Relaxed structures: Pnma YScO3(100) on Fm-3m HgF2(110)

1 cell of YScO3(100) on 2 of HgF2(110), with [001] along [001]; the film is strained by +2.3% and −0.7% in the plane and −0.5% along its normal. The learned potential PET-MAD placed the film on the substrate, for up to three pairs of terminations. DFT then relaxed up to 6 Å on each side of the interface, with the rest of the substrate held and the rest of the film rigid, and the same atoms of each slab alone.

The interface (48 F, 24 Hg, 42 O, 14 Sc and 14 Y atoms), relaxed in r2SCAN+rVV10:
142
Lattice="0 5.54 0 -7.8347 0 0 0 0 56" pbc="T T F"
F -7.446 1.44 6.839
F -3.529 1.44 6.839
F -4.311 4.096 6.847
F -0.393 4.096 6.847
Hg -5.877 2.766 6.959
Hg -1.959 2.766 6.959
Hg -3.922 5.534 8.894
Hg -0.005 5.534 8.894
F -5.686 1.333 8.967
F -1.769 1.333 8.967
F -6.068 4.19 8.973
F -2.151 4.19 8.973
F -7.764 1.396 10.924
F -3.847 1.396 10.924
Hg -5.875 2.77 10.927
Hg -1.957 2.77 10.927
F -3.988 4.145 10.926
F -0.071 4.145 10.926
Hg -3.917 0 12.877
Hg 0 0 12.877
F -5.876 1.385 12.877
F -1.959 1.385 12.877
F -5.876 4.155 12.877
F -1.959 4.155 12.877
F -3.917 1.385 14.836
F 0 1.385 14.836
Hg -5.876 2.77 14.836
Hg -1.959 2.77 14.836
F -3.917 4.155 14.836
F 0 4.155 14.836
Hg -3.917 0 16.794
Hg 0 0 16.794
F -5.876 1.385 16.794
F -1.959 1.385 16.794
F -5.876 4.155 16.794
F -1.959 4.155 16.794
F -3.917 1.385 18.753
F 0 1.385 18.753
Hg -5.876 2.77 18.753
Hg -1.959 2.77 18.753
F -3.917 4.155 18.753
F 0 4.155 18.753
Hg -3.917 0 20.712
Hg 0 0 20.712
F -5.876 1.385 20.712
F -1.959 1.385 20.712
F -5.876 4.155 20.712
F -1.959 4.155 20.712
F -3.917 1.385 22.671
F 0 1.385 22.671
Hg -5.876 2.77 22.671
Hg -1.959 2.77 22.671
F -3.917 4.155 22.671
F 0 4.155 22.671
F -1.96 1.284 24.54
F -5.878 1.357 24.54
Hg -7.771 0.003 24.597
Hg -3.982 0.004 24.598
F -1.958 4.097 24.735
F -5.876 4.068 24.774
F -7.775 1.453 26.435
F -3.983 1.458 26.434
Hg -1.96 2.795 26.463
Hg -5.878 2.729 26.819
F -7.75 4.298 26.758
F -4.001 4.302 26.755
Hg -3.664 0.029 28.439
Hg -0.259 0.028 28.439
F -1.961 1.956 28.355
F -5.88 1.149 28.484
F -7.187 3.301 29.648
F -4.574 3.302 29.647
O -3.638 0.673 30.352
O -0.29 0.673 30.354
Y -5.88 1.68 30.805
O -1.963 3.699 31.067
Sc -3.891 4.347 31.323
Sc -0.037 4.347 31.323
Y -1.965 1.613 31.579
O -5.881 5.076 31.611
O -7.312 2.629 32.346
O -4.446 2.628 32.346
O -3.438 5.379 33.058
O -0.487 5.377 33.06
O -1.962 2.273 33.765
Y -5.882 4.277 33.762
Sc -7.826 1.572 34.097
Sc -3.934 1.573 34.101
O -5.879 0.863 34.452
Y -1.965 4.426 34.451
O -7.322 3.276 35.206
O -4.441 3.278 35.204
O -3.392 0.513 35.848
O -0.518 0.512 35.851
Y -5.889 1.666 36.603
O -1.968 3.626 36.619
Sc -3.924 4.347 36.946
Sc -0.005 4.346 36.946
Y -1.956 1.488 37.286
O -5.88 5.064 37.273
O -7.328 2.637 38.038
O -4.453 2.641 38.041
O -3.41 5.408 38.697
O -0.536 5.408 38.694
O -1.962 2.292 39.463
Y -5.875 4.254 39.45
Sc -3.922 1.575 39.789
Sc -0.004 1.574 39.788
O -5.884 0.855 40.116
Y -1.972 4.436 40.132
O -7.307 3.279 40.889
O -4.435 3.283 40.883
O -3.392 0.513 41.537
O -0.518 0.512 41.54
Y -5.889 1.666 42.291
O -1.968 3.626 42.308
Sc -3.924 4.347 42.635
Sc -0.005 4.346 42.635
Y -1.956 1.488 42.975
O -5.88 5.064 42.962
O -7.328 2.637 43.727
O -4.453 2.641 43.73
O -3.395 5.431 44.34
O -0.533 5.432 44.34
Y -5.881 4.254 45.107
O -1.967 2.268 45.239
Sc -7.821 1.543 45.48
Sc -3.944 1.543 45.476
O -5.883 0.843 45.843
Y -1.965 4.492 45.833
O -7.351 3.309 46.492
O -4.416 3.308 46.495
O -3.397 0.404 47.166
O -0.536 0.404 47.166
Y -5.881 1.475 48.119
O -1.965 3.808 48.069
Sc -7.723 4.15 48.245
Sc -4.04 4.149 48.247
Y -1.966 1.679 48.398
O -5.882 4.932 48.672
O -7.7 2.327 49.088
O -4.065 2.328 49.094

The strained slab of Pnma YScO3(100) alone (42 O, 14 Sc and 14 Y atoms), relaxed in r2SCAN+rVV10:
70
Lattice="0 5.54 0 -7.8347 0 0 0 0 32" pbc="T T F"
O -3.778 0.788 6.701
O -0.152 0.788 6.703
O -1.965 3.722 7.111
Y -5.881 1.439 7.388
Sc -3.803 4.507 7.543
Sc -0.127 4.508 7.543
Y -1.966 1.643 7.677
O -5.882 4.842 7.705
O -7.318 2.722 8.615
O -4.444 2.722 8.615
O -3.433 5.357 9.296
O -0.497 5.356 9.297
O -1.964 2.286 9.945
Y -5.882 4.177 9.949
Sc -3.903 1.583 10.31
Sc -0.026 1.583 10.306
O -5.881 0.857 10.526
Y -1.966 4.413 10.69
O -7.315 3.234 11.443
O -4.453 3.236 11.443
O -3.393 0.489 12.057
O -0.519 0.488 12.06
Y -5.89 1.642 12.812
O -1.969 3.602 12.828
Sc -3.925 4.323 13.155
Sc -0.007 4.322 13.155
Y -1.958 1.463 13.495
O -5.882 5.04 13.482
O -7.329 2.612 14.247
O -4.454 2.616 14.251
O -3.412 5.383 14.906
O -0.537 5.383 14.903
O -1.963 2.268 15.672
Y -5.876 4.23 15.659
Sc -0.005 1.549 15.997
Sc -3.924 1.55 15.998
O -5.886 0.83 16.325
Y -1.973 4.412 16.34
O -7.308 3.255 17.098
O -4.437 3.259 17.093
O -3.393 0.489 17.746
O -0.519 0.488 17.749
Y -5.89 1.642 18.5
O -1.969 3.602 18.517
Sc -3.925 4.323 18.844
Sc -0.007 4.322 18.844
Y -1.958 1.463 19.184
O -5.882 5.04 19.171
O -7.329 2.612 19.936
O -4.454 2.616 19.939
O -3.397 5.407 20.549
O -0.535 5.407 20.548
Y -5.883 4.229 21.316
O -1.968 2.244 21.448
Sc -7.823 1.518 21.689
Sc -3.946 1.519 21.685
Y -1.966 4.468 22.042
O -5.885 0.818 22.052
O -7.352 3.285 22.701
O -4.418 3.283 22.704
O -3.398 0.379 23.375
O -0.537 0.38 23.375
Y -5.882 1.45 24.328
O -1.966 3.784 24.278
Sc -7.725 4.125 24.454
Sc -4.041 4.125 24.456
Y -1.968 1.654 24.607
O -5.883 4.908 24.881
O -7.701 2.302 25.297
O -4.067 2.304 25.303
